Relaxed structures from a DFT study of Al substituting for Cu at the coincidence interface of Al-terminated θ-CuAl2(001) with Ti(0001)

They can include metastable forms and reference structures, such as a clean host or a free molecule. Learned potentials proposed many of the starting structures, and made any amorphous part.

A slab (Al61Cu29Ti60, net moment 8 μB), relaxed in r2SCAN with the first 33 atoms held:
150
Lattice="6.0007 6.0007 0 -12.0015 6.0007 0 0 0 32.61" pbc="T T F"
Ti -7.492 8.605 13.248
Ti 0.922 6.165 13.272
Ti -0.301 1.353 13.446
Ti -3.84 4.972 13.382
Ti 3.599 5.186 13.503
Ti -0.138 8.637 13.491
Ti -2.746 9.723 13.536
Ti -0.957 4.064 13.693
Ti -9.323 6.45 13.74
Ti -4.796 7.582 13.754
Ti 1.766 3.114 14.02
Ti -6.548 5.341 14.112
Ti -2.065 6.854 14.126
Ti -3.009 1.9 14.181
Ti -5.499 10.45 14.173
Cu -2.578 4.207 15.581
Cu 0.561 7.338 15.555
Cu -8.02 9.751 15.587
Al -4.906 3.702 15.719
Cu -11.01 6.674 15.705
Al -6.831 7.6 15.739
Al 1.985 5.353 15.826
Al -0.518 2.738 15.978
Al -9.131 5.097 15.972
Al 4.624 6.164 15.962
Al -4.099 6.186 16.127
Cu -3.94 8.69 16.074
Al -1.425 8.85 16.081
Al -0.828 5.589 16.41
Cu -6.556 5.29 16.787
Al -9.556 8.259 16.788
Al -5.887 10.033 16.922
Al -3.26 1.994 16.977
Al -9.972 5.117 5.028
Ti -7.019 4.281 6.453
Ti -2.179 5.66 6.505
Ti 5.5 5.742 6.482
Ti 0.631 4.653 6.643
Ti 2.526 6.726 6.634
Ti -5.758 9.118 6.632
Ti 1.379 1.56 6.673
Ti -7.895 6.982 6.68
Ti -2.924 8.432 6.699
Ti -3.95 3.582 6.759
Ti -1.319 2.468 7.057
Ti 3.468 3.702 7.113
Ti -0.14 7.317 7.084
Ti -4.906 6.171 7.157
Ti -9.665 4.95 7.46
Ti -5.767 3.314 8.831
Ti -1.04 4.47 8.845
Ti 3.83 5.695 8.84
Ti 1.49 3.347 8.905
Ti -3.264 2.174 8.988
Ti -6.863 5.775 8.97
Ti -2.099 6.972 8.978
Ti -4.554 8.125 8.977
Ti -5.717 10.595 9.047
Ti 1.161 5.994 9.143
Ti -9.339 6.943 9.099
Ti -0.036 1.229 9.266
Ti -3.649 4.836 9.322
Ti -7.183 8.417 9.29
Ti -2.39 9.593 9.389
Ti -0.252 7.504 10.941
Ti 3.312 3.911 10.991
Ti -1.485 2.709 11.191
Ti -9.879 5.105 11.183
Ti -5.059 6.339 11.161
Ti -6.64 4.166 11.448
Ti 2.932 6.586 11.377
Ti 0.692 4.225 11.46
Ti -1.795 5.368 11.459
Ti -7.696 6.617 11.523
Ti -10.243 7.75 11.536
Ti -5.412 8.995 11.519
Ti -6.544 11.445 11.535
Ti -4.149 3.022 11.552
Ti -2.901 7.838 11.618
Cu 3.4 4.491 17.823
Cu -5.538 7.418 17.816
Cu 0.276 1.407 17.899
Cu -2.697 4.444 17.908
Cu 0.346 7.356 17.912
Cu -2.44 10.135 17.977
Al -9.599 6.305 18.856
Al -7.682 8.316 18.943
Al -1.642 2.407 19.144
Al -4.686 3.404 19.115
Al 1.302 3.464 19.075
Al -3.656 6.406 19.097
Al -4.54 9.347 19.09
Al -6.582 5.374 19.222
Al -0.635 5.362 19.176
Al 2.403 6.413 19.169
Al -1.675 8.223 19.216
Al -6.538 11.336 19.17
Cu 3.384 4.372 20.234
Cu 0.396 1.381 20.28
Cu -8.641 4.402 20.315
Cu -2.662 4.39 20.302
Cu -5.663 7.433 20.261
Cu 0.379 7.385 20.334
Al -3.591 2.346 21.509
Al -6.592 3.438 21.525
Al -0.593 3.447 21.511
Al 1.301 5.337 21.515
Al -10.671 5.357 21.479
Al -4.706 5.369 21.475
Al -1.683 6.436 21.525
Al 4.318 6.444 21.478
Al -7.712 6.473 21.484
Al -3.597 8.329 21.507
Al -9.612 8.371 21.467
Al -6.602 9.435 21.453
Cu 0.361 1.384 22.695
Cu -8.647 4.396 22.695
Cu -2.647 4.394 22.69
Cu 3.349 4.414 22.654
Cu -5.652 7.405 22.711
Cu 0.355 7.404 22.748
Al -7.724 8.329 23.749
Al -6.586 5.369 23.776
Al -3.581 6.489 23.768
Al -4.726 9.45 23.769
Al -6.617 11.329 23.836
Al -1.692 2.34 23.853
Al 1.321 3.431 23.863
Al -4.687 3.47 23.868
Al -0.602 5.354 23.896
Al -9.601 6.408 23.893
Al 2.401 6.441 23.87
Al -1.691 8.396 23.92
Cu -2.674 4.422 25.148
Cu 3.375 4.375 25.137
Cu 0.39 1.356 25.181
Cu -8.659 4.396 25.174
Cu 0.321 7.436 25.232
Al -3.534 2.31 26.093
Al -0.582 3.464 26.107
Al -6.454 3.698 26.063
Al 1.276 5.291 26.11
Al -4.709 5.671 26.063
Al -7.499 6.463 26.066
Al 4.279 6.458 26.094
Al -1.871 6.552 26.085
Al -9.448 8.254 26.07
Al -3.832 8.339 26.066
Al -6.605 9.164 26.059
Al -4.849 11.126 26.053

A slab (Al61Cu29Ti60, net moment 6.6 μB), relaxed in r2SCAN with the first 33 atoms held:
150
Lattice="6.0007 6.0007 0 -12.0015 6.0007 0 0 0 32.61" pbc="T T F"
Ti -7.492 8.605 13.248
Ti 0.922 6.165 13.272
Ti -0.301 1.353 13.446
Ti -3.84 4.972 13.382
Ti 3.599 5.186 13.503
Ti -0.138 8.637 13.491
Ti -2.746 9.723 13.536
Ti -0.957 4.064 13.693
Ti -9.323 6.45 13.74
Ti -4.796 7.582 13.754
Ti 1.766 3.114 14.02
Ti -6.548 5.341 14.112
Ti -2.065 6.854 14.126
Ti -3.009 1.9 14.181
Ti -5.499 10.45 14.173
Cu -2.578 4.207 15.581
Cu 0.561 7.338 15.555
Cu -8.02 9.751 15.587
Al -4.906 3.702 15.719
Cu -11.01 6.674 15.705
Al -6.831 7.6 15.739
Al 1.985 5.353 15.826
Al -0.518 2.738 15.978
Al -9.131 5.097 15.972
Al 4.624 6.164 15.962
Al -4.099 6.186 16.127
Cu -3.94 8.69 16.074
Al -1.425 8.85 16.081
Al -0.828 5.589 16.41
Cu -6.556 5.29 16.787
Al -9.556 8.259 16.788
Al -5.887 10.033 16.922
Al -3.26 1.994 16.977
Ti -2.147 5.585 6.497
Ti -7.033 4.198 6.623
Ti 2.476 6.78 6.649
Ti 1.298 1.801 6.703
Ti 0.707 4.71 6.695
Ti 5.41 5.877 6.684
Ti -7.883 7.082 6.692
Ti -3.024 8.301 6.706
Ti -5.912 8.978 6.738
Ti -3.986 3.598 6.791
Ti -1.341 2.506 7.041
Ti -9.728 4.93 7.022
Ti 3.449 3.722 7.109
Ti -0.162 7.315 7.094
Ti -4.889 6.176 7.161
Ti -5.763 3.297 8.896
Ti -1.036 4.472 8.865
Ti 3.782 5.667 8.859
Ti -6.857 5.792 8.934
Ti -3.253 2.195 9.023
Ti 1.502 3.342 8.954
Ti -9.432 6.829 8.951
Ti -2.108 6.994 8.965
Ti -4.588 8.094 8.999
Ti -5.669 10.606 8.951
Ti 1.14 6.019 9.185
Ti -2.455 9.677 9.191
Ti -0.115 1.258 9.266
Ti -3.657 4.855 9.35
Ti -7.256 8.43 9.25
Ti 3.292 3.898 11.037
Ti -0.283 7.498 10.977
Ti -1.501 2.716 11.234
Ti -9.887 5.051 11.23
Ti -5.096 6.324 11.203
Ti -6.715 4.165 11.437
Ti 2.921 6.587 11.381
Ti 0.681 4.22 11.471
Ti -1.818 5.381 11.462
Ti -7.74 6.628 11.469
Ti -10.268 7.713 11.488
Ti -5.463 8.985 11.487
Ti -6.549 11.443 11.508
Ti -4.184 3.031 11.552
Ti -2.935 7.879 11.588
Cu 3.395 4.497 17.807
Cu -5.546 7.424 17.822
Cu 0.267 1.401 17.896
Cu -2.716 4.457 17.901
Cu 0.324 7.384 17.902
Cu -2.455 10.151 17.993
Al -9.599 6.322 18.879
Al -7.682 8.332 18.949
Al -1.654 2.406 19.139
Al -4.721 3.442 19.095
Al 1.298 3.466 19.065
Al -3.672 6.421 19.102
Al 2.391 6.414 19.142
Al -4.553 9.351 19.105
Al -6.622 5.415 19.231
Al -0.633 5.365 19.163
Al -1.695 8.235 19.215
Al -6.55 11.33 19.161
Cu 3.374 4.378 20.217
Cu 0.4 1.369 20.273
Cu -8.665 4.413 20.346
Cu -2.674 4.406 20.284
Cu -5.673 7.446 20.296
Cu 0.373 7.403 20.306
Al -9.601 8.37 21.444
Al -3.58 2.354 21.465
Al -6.605 3.464 21.499
Al -0.591 3.462 21.469
Al 1.296 5.34 21.473
Al -4.724 5.386 21.477
Al 4.329 6.436 21.474
Al -7.72 6.468 21.525
Al -1.708 6.476 21.484
Al -6.617 9.442 21.463
Al -4.693 11.343 21.517
Al -3.644 8.37 21.565
Cu 3.348 4.429 22.641
Cu 0.359 1.397 22.677
Cu -8.686 4.385 22.746
Cu -2.648 4.434 22.657
Cu 0.364 7.405 22.695
Cu -5.65 7.408 22.771
Al -7.74 8.358 23.724
Al -1.692 2.373 23.776
Al -4.671 3.471 23.827
Al 1.302 3.465 23.797
Al -6.598 5.316 23.775
Al -0.605 5.378 23.841
Al -3.564 6.506 23.788
Al 2.432 6.488 23.799
Al -6.553 11.302 23.849
Al -9.604 6.406 23.895
Al -1.641 8.402 23.86
Al -4.656 9.326 24.07
Cu 0.409 1.4 25.145
Cu -2.659 4.458 25.092
Cu 3.397 4.489 25.119
Cu 0.389 7.409 25.139
Cu -8.655 4.382 25.275
Al 1.317 5.283 26.029
Al -4.79 5.574 26.008
Al -7.45 6.555 25.999
Al 4.247 6.621 26.02
Al -3.6 2.438 26.104
Al -0.639 3.406 26.066
Al -6.426 3.576 26.068
Al -9.447 8.451 26.052
Al -6.73 9.255 26.055
Al -2.992 7.811 26.172
Al -1.206 5.991 26.45
Al -10.115 6.032 26.579
Al -4.463 9.61 27.13

A slab (Al60Cu30Ti60, net moment 6.5 μB), relaxed in r2SCAN with the first 33 atoms held:
150
Lattice="6.0007 6.0007 0 -12.0015 6.0007 0 0 0 32.61" pbc="T T F"
Ti -7.492 8.605 13.248
Ti 0.922 6.165 13.272
Ti -0.301 1.353 13.446
Ti -3.84 4.972 13.382
Ti 3.599 5.186 13.503
Ti -0.138 8.637 13.491
Ti -2.746 9.723 13.536
Ti -0.957 4.064 13.693
Ti -9.323 6.45 13.74
Ti -4.796 7.582 13.754
Ti 1.766 3.114 14.02
Ti -6.548 5.341 14.112
Ti -2.065 6.854 14.126
Ti -3.009 1.9 14.181
Ti -5.499 10.45 14.173
Cu -2.578 4.207 15.581
Cu 0.561 7.338 15.555
Cu -8.02 9.751 15.587
Al -4.906 3.702 15.719
Cu -11.01 6.674 15.705
Al -6.831 7.6 15.739
Al 1.985 5.353 15.826
Al -0.518 2.738 15.978
Al -9.131 5.097 15.972
Al 4.624 6.164 15.962
Al -4.099 6.186 16.127
Cu -3.94 8.69 16.074
Al -1.425 8.85 16.081
Al -0.828 5.589 16.41
Cu -6.556 5.29 16.787
Al -9.556 8.259 16.788
Al -5.887 10.033 16.922
Al -3.26 1.994 16.977
Ti -2.145 5.588 6.496
Ti -7.032 4.2 6.624
Ti 2.477 6.783 6.648
Ti 1.299 1.802 6.703
Ti 0.708 4.712 6.694
Ti 5.409 5.879 6.683
Ti -7.882 7.084 6.692
Ti -3.023 8.303 6.705
Ti -5.912 8.979 6.738
Ti -3.984 3.601 6.791
Ti -1.341 2.509 7.04
Ti -9.727 4.932 7.022
Ti 3.45 3.725 7.109
Ti -0.161 7.317 7.094
Ti -4.888 6.178 7.161
Ti -5.761 3.299 8.896
Ti -1.035 4.474 8.864
Ti 3.783 5.67 8.859
Ti -6.855 5.794 8.934
Ti -3.253 2.197 9.022
Ti 1.503 3.344 8.954
Ti -9.431 6.829 8.952
Ti -2.107 6.996 8.964
Ti -4.587 8.096 8.999
Ti -5.668 10.608 8.95
Ti 1.141 6.021 9.184
Ti -2.454 9.679 9.191
Ti -0.114 1.26 9.266
Ti -3.655 4.857 9.349
Ti -7.255 8.432 9.251
Ti 3.293 3.9 11.037
Ti -0.282 7.499 10.977
Ti -1.501 2.717 11.234
Ti -9.887 5.051 11.232
Ti -5.095 6.325 11.202
Ti -6.715 4.167 11.437
Ti 2.921 6.588 11.381
Ti 0.681 4.222 11.47
Ti -1.817 5.383 11.463
Ti -7.739 6.629 11.469
Ti -10.268 7.714 11.488
Ti -5.463 8.987 11.488
Ti -6.549 11.445 11.508
Ti -4.184 3.034 11.552
Ti -2.934 7.88 11.587
Cu 3.398 4.487 17.821
Cu -5.555 7.426 17.837
Cu 0.263 1.403 17.887
Cu -2.734 4.477 17.9
Cu 0.318 7.386 17.897
Cu -2.456 10.141 17.981
Al -9.608 6.32 18.857
Al -7.692 8.322 18.972
Al -1.655 2.425 19.117
Al -4.729 3.443 19.088
Al 1.298 3.475 19.058
Al -3.682 6.43 19.124
Al 2.385 6.411 19.137
Al -4.562 9.354 19.118
Al -6.622 5.438 19.23
Al -0.642 5.371 19.157
Al -1.696 8.235 19.219
Al -6.551 11.335 19.163
Cu 0.383 1.392 20.249
Cu 3.378 4.381 20.238
Cu -8.664 4.425 20.314
Cu -2.679 4.406 20.287
Cu 0.373 7.399 20.305
Cu -5.674 7.456 20.345
Al 4.294 6.458 21.447
Al -9.612 8.38 21.445
Al -3.6 2.362 21.468
Al -6.584 3.479 21.453
Al -0.601 3.476 21.471
Al -10.696 5.368 21.464
Al -4.715 5.409 21.499
Al 1.294 5.353 21.49
Al -7.711 6.495 21.529
Al -1.688 6.462 21.492
Al -6.626 9.438 21.516
Al -3.624 8.358 21.559
Cu 0.345 1.421 22.633
Cu -8.678 4.416 22.691
Cu -2.649 4.426 22.67
Cu 3.331 4.418 22.662
Cu 0.369 7.409 22.721
Cu -5.629 7.433 22.872
Al -1.606 8.445 23.75
Al -1.732 2.336 23.769
Al -4.702 3.494 23.786
Al 1.279 3.456 23.81
Al -6.639 5.336 23.791
Al 5.349 5.424 23.786
Al -9.588 6.468 23.806
Al -3.482 6.46 23.808
Al 2.375 6.465 23.84
Al -0.621 5.367 23.881
Al -7.715 8.389 23.896
Al -4.73 9.571 23.894
Cu 0.336 1.419 25.098
Cu -2.692 4.397 25.099
Cu 3.283 4.418 25.153
Cu 0.22 7.424 25.235
Cu -2.617 10.284 25.2
Al -5.451 7.304 25.487
Al -6.182 3.896 26.022
Al -3.669 2.375 26.089
Al -0.727 3.316 26.109
Al 1.255 5.291 26.064
Al 4.192 6.566 26.057
Al -2.652 7.807 26.063
Al -9.524 8.266 26.06
Al -6.657 9.824 26.113
Al -10.518 5.634 26.244
Al -7.758 6.317 26.196
Cu -4.441 9.272 26.507
Al -1.239 5.799 26.588

A slab (Al61Cu29Ti60, net moment 6.5 μB), relaxed in r2SCAN with the first 33 atoms held:
150
Lattice="6.0007 6.0007 0 -12.0015 6.0007 0 0 0 32.61" pbc="T T F"
Ti -7.492 8.605 13.248
Ti 0.922 6.165 13.272
Ti -0.301 1.353 13.446
Ti -3.84 4.972 13.382
Ti 3.599 5.186 13.503
Ti -0.138 8.637 13.491
Ti -2.746 9.723 13.536
Ti -0.957 4.064 13.693
Ti -9.323 6.45 13.74
Ti -4.796 7.582 13.754
Ti 1.766 3.114 14.02
Ti -6.548 5.341 14.112
Ti -2.065 6.854 14.126
Ti -3.009 1.9 14.181
Ti -5.499 10.45 14.173
Cu -2.578 4.207 15.581
Cu 0.561 7.338 15.555
Cu -8.02 9.751 15.587
Al -4.906 3.702 15.719
Cu -11.01 6.674 15.705
Al -6.831 7.6 15.739
Al 1.985 5.353 15.826
Al -0.518 2.738 15.978
Al -9.131 5.097 15.972
Al 4.624 6.164 15.962
Al -4.099 6.186 16.127
Cu -3.94 8.69 16.074
Al -1.425 8.85 16.081
Al -0.828 5.589 16.41
Cu -6.556 5.29 16.787
Al -9.556 8.259 16.788
Al -5.887 10.033 16.922
Al -3.26 1.994 16.977
Ti -2.15 5.581 6.501
Ti -7.035 4.196 6.624
Ti 2.478 6.78 6.649
Ti 1.299 1.803 6.702
Ti 0.708 4.709 6.695
Ti 5.413 5.879 6.684
Ti -7.882 7.082 6.692
Ti -3.023 8.299 6.706
Ti -5.911 8.978 6.737
Ti -3.989 3.597 6.789
Ti -1.341 2.508 7.041
Ti -9.729 4.928 7.022
Ti 3.451 3.723 7.109
Ti -0.162 7.314 7.096
Ti -4.891 6.175 7.16
Ti -5.763 3.297 8.896
Ti -1.033 4.472 8.867
Ti 3.783 5.669 8.859
Ti -6.857 5.791 8.934
Ti -3.253 2.196 9.022
Ti 1.504 3.342 8.955
Ti -9.432 6.827 8.95
Ti -2.108 6.994 8.966
Ti -4.588 8.093 8.998
Ti -5.669 10.605 8.951
Ti 1.142 6.02 9.185
Ti -2.456 9.676 9.192
Ti -0.114 1.259 9.265
Ti -3.656 4.854 9.347
Ti -7.256 8.429 9.251
Ti 3.294 3.9 11.038
Ti -0.282 7.498 10.978
Ti -1.5 2.716 11.232
Ti -9.887 5.051 11.232
Ti -5.095 6.323 11.201
Ti -6.716 4.166 11.438
Ti 2.923 6.587 11.382
Ti 0.682 4.222 11.47
Ti -1.818 5.381 11.462
Ti -7.739 6.628 11.468
Ti -10.267 7.714 11.487
Ti -5.463 8.985 11.486
Ti -6.548 11.444 11.51
Ti -4.184 3.032 11.553
Ti -2.935 7.879 11.588
Cu 3.411 4.488 17.826
Cu -5.541 7.428 17.816
Cu 0.28 1.411 17.918
Cu -2.693 4.443 17.902
Cu 0.347 7.359 17.894
Cu -2.447 10.146 17.979
Al -9.605 6.325 18.886
Al -7.688 8.325 18.948
Al -4.699 3.422 19.086
Al 1.309 3.45 19.096
Al -3.653 6.417 19.082
Al 2.406 6.399 19.144
Al -4.554 9.368 19.095
Al -1.646 2.398 19.154
Al -0.62 5.348 19.154
Al -6.594 5.388 19.221
Al -1.681 8.223 19.19
Al -6.541 11.35 19.183
Cu 3.386 4.372 20.244
Cu 0.383 1.389 20.331
Cu -8.654 4.415 20.311
Cu -2.662 4.394 20.28
Cu -5.67 7.447 20.255
Cu 0.386 7.386 20.286
Al -4.711 5.372 21.439
Al -6.593 9.466 21.447
Al -3.58 2.344 21.46
Al 2.366 2.38 21.502
Al -6.599 3.446 21.466
Al -0.607 3.435 21.523
Al 1.292 5.321 21.462
Al -10.669 5.389 21.513
Al -1.696 6.446 21.457
Al 4.338 6.44 21.512
Al -7.732 6.487 21.468
Al -3.592 8.343 21.48
Cu -5.652 7.409 22.646
Cu -8.638 4.397 22.683
Cu -2.675 4.425 22.657
Cu 3.352 4.415 22.667
Cu 0.345 7.408 22.663
Cu 0.349 1.401 22.842
Al -4.724 3.478 23.795
Al -6.595 5.361 23.809
Al -0.61 5.376 23.818
Al -3.599 6.489 23.814
Al 2.385 6.47 23.797
Al -1.702 8.35 23.84
Al -7.697 8.354 23.801
Al -4.696 9.441 23.819
Al -1.768 2.409 23.891
Al 1.327 3.501 23.901
Al -9.546 6.413 23.916
Al -6.626 11.304 23.911
Cu -8.622 4.37 25.138
Cu 3.344 4.418 25.147
Cu -2.692 4.465 25.095
Cu -5.642 7.402 25.081
Cu 0.337 7.428 25.094
Al 0.348 1.402 25.427
Al -3.734 2.508 26.139
Al -6.543 3.491 26.068
Al -0.656 3.735 26.136
Al -4.74 5.368 26.064
Al 1.29 5.409 26.098
Al -7.588 6.366 26.139
Al -1.715 6.504 26.093
Al 3.95 6.553 26.1
Al -9.295 8.313 26.132
Al -3.583 8.298 26.088
Al -6.64 9.375 26.127
Al -4.697 11.049 26.14

A slab (Al60Cu30Ti60, net moment 6.5 μB), relaxed in r2SCAN with the first 33 atoms held:
150
Lattice="6.0007 6.0007 0 -12.0015 6.0007 0 0 0 32.61" pbc="T T F"
Ti -7.492 8.605 13.248
Ti 0.922 6.165 13.272
Ti -0.301 1.353 13.446
Ti -3.84 4.972 13.382
Ti 3.599 5.186 13.503
Ti -0.138 8.637 13.491
Ti -2.746 9.723 13.536
Ti -0.957 4.064 13.693
Ti -9.323 6.45 13.74
Ti -4.796 7.582 13.754
Ti 1.766 3.114 14.02
Ti -6.548 5.341 14.112
Ti -2.065 6.854 14.126
Ti -3.009 1.9 14.181
Ti -5.499 10.45 14.173
Cu -2.578 4.207 15.581
Cu 0.561 7.338 15.555
Cu -8.02 9.751 15.587
Al -4.906 3.702 15.719
Cu -11.01 6.674 15.705
Al -6.831 7.6 15.739
Al 1.985 5.353 15.826
Al -0.518 2.738 15.978
Al -9.131 5.097 15.972
Al 4.624 6.164 15.962
Al -4.099 6.186 16.127
Cu -3.94 8.69 16.074
Al -1.425 8.85 16.081
Al -0.828 5.589 16.41
Cu -6.556 5.29 16.787
Al -9.556 8.259 16.788
Al -5.887 10.033 16.922
Al -3.26 1.994 16.977
Ti -2.151 5.58 6.499
Ti -7.035 4.197 6.625
Ti 1.299 1.798 6.702
Ti 0.701 4.708 6.696
Ti 5.408 5.877 6.684
Ti 2.476 6.777 6.651
Ti -7.878 7.08 6.693
Ti -3.023 8.301 6.705
Ti -5.912 8.98 6.736
Ti -3.988 3.597 6.792
Ti -1.341 2.507 7.038
Ti -9.729 4.929 7.02
Ti 3.447 3.721 7.11
Ti -0.161 7.317 7.094
Ti -4.891 6.174 7.161
Ti -5.762 3.297 8.897
Ti -1.038 4.47 8.865
Ti 3.782 5.667 8.86
Ti -6.856 5.791 8.935
Ti -9.431 6.829 8.95
Ti -5.669 10.606 8.95
Ti -3.253 2.195 9.022
Ti 1.502 3.342 8.954
Ti -2.108 6.993 8.964
Ti -4.588 8.094 8.999
Ti 1.138 6.02 9.184
Ti -2.456 9.677 9.191
Ti -0.115 1.259 9.264
Ti -7.255 8.429 9.251
Ti -3.658 4.855 9.352
Ti 3.293 3.897 11.038
Ti -0.284 7.497 10.978
Ti -1.501 2.715 11.234
Ti -9.888 5.051 11.231
Ti -5.097 6.324 11.204
Ti -6.716 4.166 11.437
Ti 2.921 6.586 11.381
Ti 0.681 4.221 11.471
Ti -1.818 5.381 11.462
Ti -7.74 6.627 11.468
Ti -10.269 7.713 11.486
Ti -5.462 8.986 11.488
Ti -6.55 11.444 11.51
Ti -4.184 3.031 11.553
Ti -2.935 7.879 11.587
Cu 3.397 4.488 17.821
Cu -5.544 7.427 17.825
Cu 0.265 1.409 17.89
Cu -2.718 4.457 17.905
Cu 0.33 7.38 17.901
Cu -2.449 10.141 17.983
Al -9.606 6.313 18.86
Al -7.693 8.319 18.952
Al -1.662 2.411 19.134
Al -4.708 3.426 19.104
Al 1.29 3.478 19.061
Al -3.663 6.42 19.106
Al 2.39 6.409 19.146
Al -4.552 9.361 19.106
Al -6.599 5.394 19.228
Al -0.646 5.375 19.163
Al -1.686 8.233 19.222
Al -6.548 11.338 19.163
Cu 3.377 4.377 20.234
Cu 0.383 1.391 20.255
Cu -8.648 4.411 20.325
Cu -2.674 4.401 20.296
Cu -5.669 7.444 20.279
Cu 0.376 7.395 20.309
Al -9.617 8.377 21.444
Al -3.6 2.36 21.491
Al -6.601 3.447 21.512
Al -0.607 3.462 21.479
Al 1.302 5.347 21.485
Al -10.675 5.372 21.466
Al -4.715 5.378 21.484
Al -1.694 6.449 21.504
Al 4.311 6.447 21.462
Al -7.715 6.474 21.503
Al -3.605 8.349 21.524
Al -6.612 9.45 21.464
Cu 0.346 1.407 22.656
Cu -8.653 4.407 22.708
Cu -2.664 4.417 22.687
Cu 3.351 4.415 22.66
Cu -5.66 7.419 22.697
Cu 0.354 7.405 22.711
Al -1.711 2.353 23.831
Al 1.305 3.453 23.831
Al -9.604 6.47 23.848
Al -6.6 11.356 23.831
Al -4.713 3.467 23.863
Al -6.604 5.372 23.87
Al -0.598 5.353 23.86
Al -3.601 6.476 23.859
Al 2.403 6.454 23.854
Al -7.712 8.372 23.853
Al -1.698 8.361 23.883
Al -4.709 9.47 23.87
Cu 0.346 1.408 25.111
Cu -2.657 4.412 25.134
Cu 3.346 4.411 25.133
Cu -8.656 4.413 25.165
Cu -5.663 7.426 25.159
Cu 0.355 7.407 25.167
Al -3.547 2.318 26.078
Al -6.554 3.511 26.102
Al -0.586 3.471 26.078
Al 1.255 5.298 26.079
Al -4.726 5.351 26.1
Al -7.759 6.516 26.092
Al -1.731 6.478 26.105
Al 4.284 6.482 26.08
Al -9.602 8.349 26.101
Al -3.567 8.317 26.1
Al -6.575 9.521 26.091
Al -4.734 11.349 26.094

A slab (Al61Cu29Ti60, net moment 14.1 μB), relaxed in r2SCAN with the first 33 atoms held:
150
Lattice="6.0007 6.0007 0 -12.0015 6.0007 0 0 0 32.61" pbc="T T F"
Ti -7.492 8.605 13.248
Ti 0.922 6.165 13.272
Ti -0.301 1.353 13.446
Ti -3.84 4.972 13.382
Ti 3.599 5.186 13.503
Ti -0.138 8.637 13.491
Ti -2.746 9.723 13.536
Ti -0.957 4.064 13.693
Ti -9.323 6.45 13.74
Ti -4.796 7.582 13.754
Ti 1.766 3.114 14.02
Ti -6.548 5.341 14.112
Ti -2.065 6.854 14.126
Ti -3.009 1.9 14.181
Ti -5.499 10.45 14.173
Cu -2.578 4.207 15.581
Cu 0.561 7.338 15.555
Cu -8.02 9.751 15.587
Al -4.906 3.702 15.719
Cu -11.01 6.674 15.705
Al -6.831 7.6 15.739
Al 1.985 5.353 15.826
Al -0.518 2.738 15.978
Al -9.131 5.097 15.972
Al 4.624 6.164 15.962
Al -4.099 6.186 16.127
Cu -3.94 8.69 16.074
Al -1.425 8.85 16.081
Al -0.828 5.589 16.41
Cu -6.556 5.29 16.787
Al -9.556 8.259 16.788
Al -5.887 10.033 16.922
Al -3.26 1.994 16.977
Al -9.818 5.092 5.019
Ti 1.376 1.666 6.64
Ti -7.136 4.313 6.558
Ti 5.539 5.819 6.62
Ti 2.529 6.633 6.645
Ti -4.183 3.508 6.702
Ti 0.607 4.641 6.665
Ti -2.291 5.418 6.701
Ti -7.873 6.989 6.657
Ti -2.974 8.374 6.686
Ti -5.751 9.098 6.667
Ti -1.314 2.489 6.975
Ti -4.936 6.163 7.028
Ti -0.168 7.321 7.004
Ti 3.504 3.692 7.063
Ti -9.74 4.951 7.45
Ti -3.256 2.205 8.921
Ti -5.823 3.275 8.854
Ti 1.525 3.377 8.892
Ti -1.022 4.418 8.899
Ti 3.8 5.685 8.85
Ti -6.864 5.782 8.944
Ti -2.088 6.963 8.95
Ti -4.587 8.075 8.954
Ti 1.129 6.035 9.124
Ti -9.367 6.937 9.074
Ti -5.739 10.583 9.086
Ti -0.066 1.256 9.223
Ti -3.696 4.859 9.26
Ti -7.218 8.422 9.323
Ti -2.439 9.598 9.357
Ti 3.298 3.912 11.036
Ti -0.28 7.482 10.976
Ti -1.505 2.684 11.234
Ti -9.892 5.105 11.184
Ti -5.078 6.316 11.192
Ti -6.674 4.154 11.436
Ti 0.669 4.236 11.44
Ti 2.9 6.591 11.359
Ti 1.736 1.747 11.513
Ti -4.171 3.041 11.509
Ti -1.834 5.353 11.455
Ti 5.445 5.454 11.537
Ti -7.716 6.617 11.508
Ti -5.426 8.986 11.51
Ti -2.921 7.834 11.6
Cu 3.4 4.491 17.823
Cu -5.538 7.418 17.816
Cu 0.275 1.407 17.899
Cu -2.698 4.443 17.908
Cu 0.346 7.356 17.912
Cu -2.44 10.134 17.977
Al -9.6 6.305 18.855
Al -7.683 8.315 18.943
Al -1.643 2.406 19.145
Al -4.687 3.404 19.115
Al 1.302 3.464 19.075
Al -3.657 6.406 19.097
Al -4.54 9.347 19.09
Al -6.583 5.373 19.222
Al -0.636 5.362 19.175
Al 2.402 6.413 19.169
Al -1.675 8.222 19.215
Al -6.539 11.336 19.169
Cu 3.384 4.372 20.234
Cu 0.396 1.381 20.28
Cu -8.642 4.402 20.314
Cu -2.662 4.39 20.302
Cu -5.664 7.433 20.26
Cu 0.378 7.384 20.334
Al -3.592 2.345 21.509
Al -6.592 3.437 21.524
Al -0.594 3.447 21.511
Al 1.3 5.337 21.515
Al -10.672 5.357 21.478
Al -4.707 5.368 21.475
Al -1.683 6.436 21.525
Al 4.317 6.444 21.478
Al -7.713 6.473 21.483
Al -3.598 8.329 21.506
Al -9.613 8.371 21.467
Al -6.603 9.435 21.453
Cu 0.36 1.384 22.695
Cu -8.648 4.396 22.694
Cu -2.648 4.394 22.69
Cu 3.349 4.413 22.654
Cu -5.652 7.405 22.711
Cu 0.354 7.404 22.748
Al -7.724 8.329 23.748
Al -6.587 5.369 23.775
Al -3.582 6.489 23.767
Al -4.726 9.45 23.768
Al -6.618 11.329 23.837
Al -1.693 2.339 23.852
Al 1.321 3.431 23.864
Al -4.688 3.47 23.868
Al -0.603 5.353 23.896
Al -9.602 6.408 23.891
Al 2.4 6.44 23.87
Al -1.691 8.395 23.919
Cu -2.675 4.422 25.148
Cu 3.374 4.375 25.138
Cu 0.39 1.356 25.181
Cu -8.66 4.395 25.173
Cu 0.32 7.435 25.232
Al -3.535 2.309 26.093
Al -0.585 3.463 26.108
Al -6.456 3.696 26.062
Al 1.274 5.289 26.11
Al -4.711 5.669 26.061
Al -7.497 6.46 26.066
Al 4.28 6.459 26.094
Al -1.874 6.554 26.084
Al -9.445 8.251 26.069
Al -3.836 8.339 26.066
Al -6.605 9.166 26.058
Al -4.848 11.128 26.053
